Relaxed structures: Pm-3m KMgF3(100) on Fm-3m BaS(100)

5 cells of KMgF3(100) on 4 of BaS(100), with [02-1] along [011]; the film is strained by +2.3% and +2.3% in the plane and −1.0% along its normal. The learned potential PET-MAD placed the film on the substrate, for up to three pairs of terminations. DFT then relaxed up to 6 Å on each side of the interface, with the rest of the substrate held and the rest of the film rigid, and the same atoms of each slab alone.

The interface (24 Ba, 75 F, 25 K, 25 Mg and 24 S atoms), relaxed in r2SCAN+rVV10:
173
Lattice="9.034 0 0 0 9.034 0 0 0 50.4" pbc="T T F"
S 0.002 0.002 7.014
S 4.519 0.002 7.014
Ba 2.262 2.259 7.008
Ba 6.779 2.259 7.008
S 0.002 4.519 7.014
S 4.519 4.519 7.014
Ba 2.262 6.776 7.008
Ba 6.779 6.776 7.008
Ba 0.004 0.004 10.148
Ba 4.521 0.004 10.148
S 2.26 2.264 10.14
S 6.777 2.264 10.14
Ba 0.004 4.521 10.148
Ba 4.521 4.521 10.148
S 2.26 6.781 10.14
S 6.777 6.781 10.14
S 0 0 13.357
S 4.517 0 13.357
Ba 2.259 2.259 13.357
Ba 6.775 2.259 13.357
S 0 4.517 13.357
S 4.517 4.517 13.357
Ba 2.259 6.775 13.357
Ba 6.775 6.775 13.357
Ba 0 0 16.551
Ba 4.517 0 16.551
S 2.259 2.259 16.551
S 6.775 2.259 16.551
Ba 0 4.517 16.551
Ba 4.517 4.517 16.551
S 2.259 6.775 16.551
S 6.775 6.775 16.551
Ba 6.782 2.257 19.723
S 0.017 4.526 19.75
Ba 2.253 6.785 19.737
Ba 2.249 2.257 19.763
S 4.509 4.538 19.762
Ba 6.785 6.776 19.771
S 0.003 9.018 19.771
S 4.503 9.025 19.764
S 6.758 2.24 22.749
Ba 4.415 0.112 22.923
Ba 0.084 4.452 22.929
Ba 4.602 4.604 22.902
S 2.273 6.828 22.896
S 2.221 2.272 23.003
S 6.836 6.69 23.042
Ba 8.943 8.96 22.983
F 8.604 3.531 25.545
Mg 2.25 7.002 25.459
F 4.156 8.016 25.526
F 1.31 8.912 25.526
F 7.766 0.699 25.622
F 5.761 4.354 25.59
F 3.179 5.131 25.598
F 0.351 6.141 25.575
F 4.934 1.577 25.664
Mg 7.509 5.394 25.731
Mg 0.517 1.744 25.784
Mg 4.003 3.326 25.883
Mg 5.964 8.888 25.878
F 2.252 2.543 26.146
F 6.74 7.134 26.138
F 2.264 7.06 27.545
K 1.29 4.444 27.644
K 3.156 0.656 27.681
F 0.317 1.633 27.704
K 6.79 2.584 27.654
F 7.646 5.154 27.675
K 4.88 6.147 27.666
K 8.665 7.987 27.656
F 5.831 0.005 27.759
F 4.199 3.467 27.759
F 2.241 2.553 29.628
F 3.126 5.263 29.63
Mg 7.652 5.267 29.647
F 0.435 6.185 29.61
Mg 2.246 7.066 29.617
F 6.763 7.079 29.624
F 4.051 7.955 29.63
F 1.358 8.874 29.619
F 7.673 0.747 29.697
F 4.943 1.65 29.72
Mg 0.433 1.661 29.659
Mg 4.054 3.45 29.682
F 8.573 3.469 29.67
F 5.856 4.377 29.7
Mg 5.867 8.891 29.682
K 3.147 0.751 31.619
F 0.437 1.655 31.619
K 6.761 2.558 31.619
F 4.051 3.462 31.619
K 1.34 4.365 31.619
F 7.664 5.268 31.619
K 4.954 6.172 31.619
F 2.244 7.075 31.619
K 8.568 7.979 31.619
F 5.857 8.882 31.619
F 7.664 0.751 33.574
Mg 0.437 1.655 33.574
F 4.954 1.655 33.574
F 2.244 2.558 33.574
Mg 4.051 3.462 33.574
F 8.568 3.462 33.574
F 5.857 4.365 33.574
F 3.147 5.268 33.574
Mg 7.664 5.268 33.574
F 0.437 6.172 33.574
Mg 2.244 7.075 33.574
F 6.761 7.075 33.574
F 4.051 7.979 33.574
F 1.34 8.882 33.574
Mg 5.857 8.882 33.574
K 3.147 0.751 35.529
F 0.437 1.655 35.529
K 6.761 2.558 35.529
F 4.051 3.462 35.529
K 1.34 4.365 35.529
F 7.664 5.268 35.529
K 4.954 6.172 35.529
F 2.244 7.075 35.529
K 8.568 7.979 35.529
F 5.857 8.882 35.529
F 7.664 0.751 37.484
Mg 0.437 1.655 37.484
F 4.954 1.655 37.484
F 2.244 2.558 37.484
Mg 4.051 3.462 37.484
F 8.568 3.462 37.484
F 5.857 4.365 37.484
F 3.147 5.268 37.484
Mg 7.664 5.268 37.484
F 0.437 6.172 37.484
Mg 2.244 7.075 37.484
F 6.761 7.075 37.484
F 4.051 7.979 37.484
F 1.34 8.882 37.484
Mg 5.857 8.882 37.484
K 3.146 0.749 39.429
F 0.436 1.655 39.448
K 6.76 2.555 39.429
F 4.05 3.462 39.448
K 1.339 4.362 39.429
F 7.663 5.269 39.448
K 4.953 6.169 39.429
F 2.243 7.075 39.448
K 8.566 7.976 39.429
F 5.856 8.882 39.448
F 7.664 0.751 41.399
Mg 0.435 1.655 41.419
F 4.955 1.655 41.399
F 2.244 2.557 41.399
Mg 4.048 3.461 41.419
F 8.568 3.462 41.399
F 5.858 4.364 41.399
F 3.148 5.269 41.399
Mg 7.662 5.268 41.419
F 0.437 6.171 41.399
Mg 2.242 7.075 41.419
F 6.761 7.076 41.399
F 4.051 7.978 41.399
F 1.341 8.883 41.399
Mg 5.855 8.882 41.419
K 3.149 0.752 43.269
K 6.763 2.559 43.269
K 1.343 4.365 43.269
K 4.956 6.172 43.269
K 8.57 7.979 43.269
F 0.434 1.656 43.373
F 4.048 3.463 43.373
F 7.661 5.27 43.373
F 2.241 7.077 43.373
F 5.854 8.883 43.373

The strained slab of Pm-3m KMgF3(100) alone (75 F, 25 K and 25 Mg atoms), relaxed in r2SCAN+rVV10:
125
Lattice="9.034 0 0 0 9.034 0 0 0 30.72" pbc="T T F"
F 7.662 0.753 6.511
F 4.947 1.657 6.51
F 2.241 2.56 6.511
F 8.562 3.463 6.509
F 5.855 4.368 6.514
F 3.143 5.271 6.509
F 0.435 6.174 6.51
F 6.756 7.078 6.509
F 4.048 7.982 6.513
F 1.336 8.884 6.508
Mg 0.434 1.657 6.617
Mg 4.047 3.464 6.617
Mg 7.661 5.271 6.616
Mg 2.24 7.078 6.617
Mg 5.855 8.885 6.618
K 3.145 0.753 8.477
F 0.432 1.657 8.538
K 6.76 2.561 8.476
F 4.045 3.465 8.539
K 1.342 4.368 8.472
F 7.662 5.272 8.538
K 4.953 6.174 8.471
F 2.24 7.077 8.538
K 8.566 7.981 8.472
F 5.856 8.885 8.539
F 7.662 0.753 10.493
Mg 0.434 1.658 10.501
F 4.95 1.657 10.49
F 2.241 2.561 10.492
Mg 4.048 3.465 10.501
F 8.562 3.462 10.491
F 5.854 4.368 10.489
F 3.144 5.271 10.492
Mg 7.661 5.271 10.5
F 0.435 6.173 10.492
Mg 2.241 7.078 10.5
F 6.758 7.077 10.491
F 4.048 7.981 10.489
F 1.337 8.884 10.491
Mg 5.856 8.884 10.5
K 3.146 0.754 12.457
F 0.436 1.657 12.457
K 6.759 2.561 12.457
F 4.049 3.464 12.457
K 1.339 4.367 12.457
F 7.663 5.271 12.457
K 4.953 6.174 12.457
F 2.243 7.078 12.457
K 8.566 7.981 12.457
F 5.856 8.884 12.457
F 7.663 0.754 14.412
Mg 0.436 1.657 14.412
F 4.953 1.657 14.412
F 2.243 2.561 14.412
Mg 4.049 3.464 14.412
F 8.566 3.464 14.412
F 5.856 4.367 14.412
F 3.146 5.271 14.412
Mg 7.663 5.271 14.412
F 0.436 6.174 14.412
Mg 2.243 7.078 14.412
F 6.759 7.078 14.412
F 4.049 7.981 14.412
F 1.339 8.884 14.412
Mg 5.856 8.884 14.412
K 3.146 0.754 16.367
F 0.436 1.657 16.367
K 6.759 2.561 16.367
F 4.049 3.464 16.367
K 1.339 4.367 16.367
F 7.663 5.271 16.367
K 4.953 6.174 16.367
F 2.243 7.078 16.367
K 8.566 7.981 16.367
F 5.856 8.884 16.367
F 7.663 0.754 18.323
Mg 0.436 1.657 18.323
F 4.953 1.657 18.323
F 2.243 2.561 18.323
Mg 4.049 3.464 18.323
F 8.566 3.464 18.323
F 5.856 4.367 18.323
F 3.146 5.271 18.323
Mg 7.663 5.271 18.323
F 0.436 6.174 18.323
Mg 2.243 7.078 18.323
F 6.759 7.078 18.323
F 4.049 7.981 18.323
F 1.339 8.884 18.323
Mg 5.856 8.884 18.323
K 3.145 0.751 20.267
F 0.435 1.658 20.286
K 6.758 2.558 20.267
F 4.048 3.465 20.286
K 1.338 4.365 20.267
F 7.662 5.271 20.286
K 4.952 6.172 20.267
F 2.242 7.078 20.286
K 8.565 7.978 20.267
F 5.855 8.885 20.286
F 7.663 0.753 22.237
F 4.954 1.658 22.237
F 2.243 2.56 22.237
F 8.567 3.465 22.237
F 5.856 4.367 22.237
F 3.147 5.271 22.237
F 0.436 6.174 22.237
F 6.76 7.078 22.237
F 4.05 7.98 22.237
F 1.34 8.885 22.237
Mg 0.434 1.657 22.258
Mg 4.047 3.464 22.258
Mg 7.661 5.271 22.258
Mg 2.24 7.078 22.258
Mg 5.854 8.884 22.258
K 3.148 0.754 24.107
K 6.762 2.561 24.107
K 1.341 4.368 24.107
K 4.955 6.175 24.107
K 8.569 7.982 24.107
F 0.433 1.659 24.212
F 4.046 3.465 24.212
F 7.66 5.272 24.212
F 2.24 7.079 24.212
F 5.853 8.886 24.212

The interface (24 Ba, 75 F, 25 K, 25 Mg and 24 S atoms), relaxed in r2SCAN+rVV10:
173
Lattice="9.034 0 0 0 9.034 0 0 0 50.4" pbc="T T F"
S 0.002 0.002 6.95
S 4.519 0.002 6.95
Ba 2.262 2.259 6.943
Ba 6.779 2.259 6.943
S 0.002 4.519 6.95
S 4.519 4.519 6.95
Ba 2.262 6.776 6.943
Ba 6.779 6.776 6.943
Ba 0.004 0.004 10.084
Ba 4.521 0.004 10.084
S 2.26 2.264 10.075
S 6.777 2.264 10.075
Ba 0.004 4.521 10.084
Ba 4.521 4.521 10.084
S 2.26 6.781 10.075
S 6.777 6.781 10.075
S 0 0 13.292
S 4.517 0 13.292
Ba 2.259 2.259 13.292
Ba 6.775 2.259 13.292
S 0 4.517 13.292
S 4.517 4.517 13.292
Ba 2.259 6.775 13.292
Ba 6.775 6.775 13.292
Ba 0 0 16.486
Ba 4.517 0 16.486
S 2.259 2.259 16.486
S 6.775 2.259 16.486
Ba 0 4.517 16.486
Ba 4.517 4.517 16.486
S 2.259 6.775 16.486
S 6.775 6.775 16.486
Ba 2.264 2.25 19.649
S 4.521 0.001 19.699
Ba 6.775 2.248 19.697
S -0.001 4.498 19.699
S 4.511 4.51 19.7
Ba 2.265 6.765 19.697
Ba 6.775 6.769 19.694
S 0.014 9.022 19.699
S 2.263 2.242 22.754
Ba 8.979 4.392 22.844
S 6.777 6.78 22.803
Ba 0.119 8.957 22.849
Ba 4.582 0.094 22.87
S 6.778 2.247 22.869
Ba 4.415 4.557 22.868
S 2.264 6.748 22.87
F 4.9 0.951 25.715
F 8.732 3.326 25.735
F 3.487 4.755 25.718
F 1.106 8.586 25.731
K 7.532 0.269 25.92
K 2.286 2.148 25.862
K 6.101 3.949 25.91
K 0.475 5.937 25.924
F 6.833 6.616 25.947
K 4.155 7.372 25.907
F 3.16 0.307 27.733
Mg 4.971 1.184 27.704
F 0.472 1.279 27.745
F 6.818 2.123 27.658
F 4.132 2.992 27.727
Mg 8.664 3.081 27.712
F 1.448 3.968 27.738
Mg 3.252 4.809 27.706
F 2.307 6.656 27.657
Mg 1.355 8.501 27.709
F 5.021 5.72 27.843
Mg 6.82 6.639 27.833
F 8.618 7.577 27.843
F 5.888 8.442 27.83
F 7.746 4.845 27.857
K 7.719 0.348 29.731
F 5.006 1.237 29.694
K 2.303 2.134 29.719
F 8.633 3.023 29.699
K 5.918 3.913 29.732
F 3.197 4.836 29.696
K 0.521 5.749 29.732
K 4.085 7.55 29.729
F 1.411 8.462 29.697
F 6.817 6.653 29.753
F 3.206 0.325 31.674
F 0.496 1.229 31.674
Mg 5.013 1.229 31.674
F 6.82 2.132 31.674
F 4.109 3.035 31.674
Mg 8.627 3.035 31.674
F 1.399 3.939 31.674
Mg 3.206 4.842 31.674
F 7.723 4.842 31.674
F 5.013 5.746 31.674
F 2.303 6.649 31.674
Mg 6.82 6.649 31.674
F 8.627 7.552 31.674
Mg 1.399 8.456 31.674
F 5.916 8.456 31.674
K 7.723 0.325 33.63
F 5.013 1.229 33.63
K 2.303 2.132 33.63
F 8.627 3.035 33.63
K 5.916 3.939 33.63
F 3.206 4.842 33.63
K 0.496 5.746 33.63
F 6.82 6.649 33.63
K 4.109 7.552 33.63
F 1.399 8.456 33.63
F 3.206 0.325 35.585
F 0.496 1.229 35.585
Mg 5.013 1.229 35.585
F 6.82 2.132 35.585
F 4.109 3.035 35.585
Mg 8.627 3.035 35.585
F 1.399 3.939 35.585
Mg 3.206 4.842 35.585
F 7.723 4.842 35.585
F 5.013 5.746 35.585
F 2.303 6.649 35.585
Mg 6.82 6.649 35.585
F 8.627 7.552 35.585
Mg 1.399 8.456 35.585
F 5.916 8.456 35.585
K 7.723 0.325 37.54
F 5.013 1.229 37.54
K 2.303 2.132 37.54
F 8.627 3.035 37.54
K 5.916 3.939 37.54
F 3.206 4.842 37.54
K 0.496 5.746 37.54
F 6.82 6.649 37.54
K 4.109 7.552 37.54
F 1.399 8.456 37.54
F 3.205 0.325 39.506
F 0.492 1.226 39.507
Mg 5.014 1.229 39.497
F 6.818 2.132 39.506
F 4.106 3.033 39.507
Mg 8.628 3.035 39.497
F 1.398 3.939 39.506
Mg 3.207 4.842 39.497
F 7.719 4.84 39.507
F 5.011 5.746 39.506
F 2.299 6.646 39.507
Mg 6.821 6.649 39.497
F 8.625 7.552 39.506
Mg 1.401 8.456 39.497
F 5.912 8.453 39.507
K 7.721 0.324 41.516
F 5.012 1.229 41.457
K 2.301 2.131 41.516
F 8.626 3.036 41.457
K 5.914 3.938 41.516
F 3.206 4.843 41.457
K 0.494 5.744 41.516
F 6.819 6.649 41.457
K 4.107 7.551 41.516
F 1.399 8.456 41.457
Mg 5.01 1.229 43.379
Mg 8.623 3.035 43.379
Mg 3.203 4.842 43.379
Mg 6.817 6.649 43.379
Mg 1.396 8.456 43.379
F 3.204 0.326 43.481
F 0.489 1.226 43.483
F 6.817 2.133 43.481
F 4.103 3.033 43.483
F 1.397 3.939 43.481
F 7.716 4.84 43.483
F 5.011 5.746 43.481
F 2.296 6.647 43.483
F 8.624 7.553 43.481
F 5.91 8.453 43.483

The strained slab of Pm-3m KMgF3(100) alone (75 F, 25 K and 25 Mg atoms), relaxed in r2SCAN+rVV10:
125
Lattice="9.034 0 0 0 9.034 0 0 0 30.72" pbc="T T F"
F 5.017 1.218 6.514
F 8.63 3.025 6.514
F 3.21 4.832 6.514
F 6.824 6.638 6.514
F 1.403 8.445 6.514
K 7.729 0.314 6.616
K 2.309 2.121 6.616
K 5.923 3.928 6.616
K 0.502 5.734 6.616
K 4.116 7.541 6.616
F 3.211 0.314 8.49
F 0.5 1.218 8.49
Mg 5.018 1.218 8.462
F 6.825 2.121 8.49
F 4.114 3.024 8.49
Mg 8.631 3.025 8.462
F 1.404 3.927 8.49
Mg 3.211 4.831 8.462
F 7.728 4.831 8.49
F 5.018 5.734 8.49
F 2.307 6.638 8.49
Mg 6.824 6.638 8.462
F 8.631 7.541 8.49
Mg 1.404 8.445 8.462
F 5.921 8.445 8.49
F 5.018 1.218 10.438
F 8.631 3.025 10.438
F 3.211 4.831 10.438
F 6.824 6.638 10.438
F 1.404 8.445 10.438
K 7.73 0.314 10.454
K 2.309 2.121 10.454
K 5.923 3.928 10.454
K 0.502 5.735 10.454
K 4.116 7.542 10.454
F 3.212 0.314 12.401
F 0.501 1.218 12.401
Mg 5.019 1.218 12.401
F 6.825 2.121 12.401
F 4.115 3.025 12.401
Mg 8.632 3.025 12.401
F 1.405 3.928 12.401
Mg 3.212 4.831 12.401
F 7.729 4.831 12.401
F 5.019 5.735 12.401
F 2.308 6.638 12.401
Mg 6.825 6.638 12.401
F 8.632 7.542 12.401
Mg 1.405 8.445 12.401
F 5.922 8.445 12.401
K 7.729 0.314 14.356
F 5.019 1.218 14.356
K 2.308 2.121 14.356
F 8.632 3.025 14.356
K 5.922 3.928 14.356
F 3.212 4.831 14.356
K 0.501 5.735 14.356
F 6.825 6.638 14.356
K 4.115 7.542 14.356
F 1.405 8.445 14.356
F 3.212 0.314 16.311
F 0.501 1.218 16.311
Mg 5.019 1.218 16.311
F 6.825 2.121 16.311
F 4.115 3.025 16.311
Mg 8.632 3.025 16.311
F 1.405 3.928 16.311
Mg 3.212 4.831 16.311
F 7.729 4.831 16.311
F 5.019 5.735 16.311
F 2.308 6.638 16.311
Mg 6.825 6.638 16.311
F 8.632 7.542 16.311
Mg 1.405 8.445 16.311
F 5.922 8.445 16.311
K 7.729 0.314 18.267
F 5.019 1.218 18.267
K 2.308 2.121 18.267
F 8.632 3.025 18.267
K 5.922 3.928 18.267
F 3.212 4.831 18.267
K 0.501 5.735 18.267
F 6.825 6.638 18.267
K 4.115 7.542 18.267
F 1.405 8.445 18.267
F 3.21 0.315 20.232
F 0.497 1.215 20.233
Mg 5.02 1.218 20.224
F 6.824 2.121 20.232
F 4.111 3.022 20.233
Mg 8.633 3.025 20.224
F 1.403 3.928 20.232
Mg 3.213 4.831 20.224
F 7.725 4.829 20.233
F 5.017 5.735 20.232
F 2.304 6.636 20.233
Mg 6.827 6.638 20.224
F 8.631 7.542 20.232
Mg 1.406 8.445 20.224
F 5.918 8.442 20.233
K 7.727 0.313 22.243
F 5.018 1.218 22.183
K 2.306 2.12 22.243
F 8.632 3.025 22.183
K 5.92 3.927 22.243
F 3.211 4.832 22.183
K 0.499 5.734 22.243
F 6.825 6.639 22.183
K 4.113 7.54 22.243
F 1.404 8.445 22.183
Mg 5.016 1.218 24.105
Mg 8.629 3.025 24.105
Mg 3.209 4.831 24.105
Mg 6.822 6.638 24.105
Mg 1.402 8.445 24.105
F 3.209 0.315 24.208
F 0.495 1.215 24.209
F 6.823 2.122 24.208
F 4.108 3.022 24.209
F 1.403 3.929 24.208
F 7.722 4.829 24.209
F 5.016 5.735 24.208
F 2.302 6.636 24.209
F 8.63 7.542 24.208
F 5.915 8.443 24.209
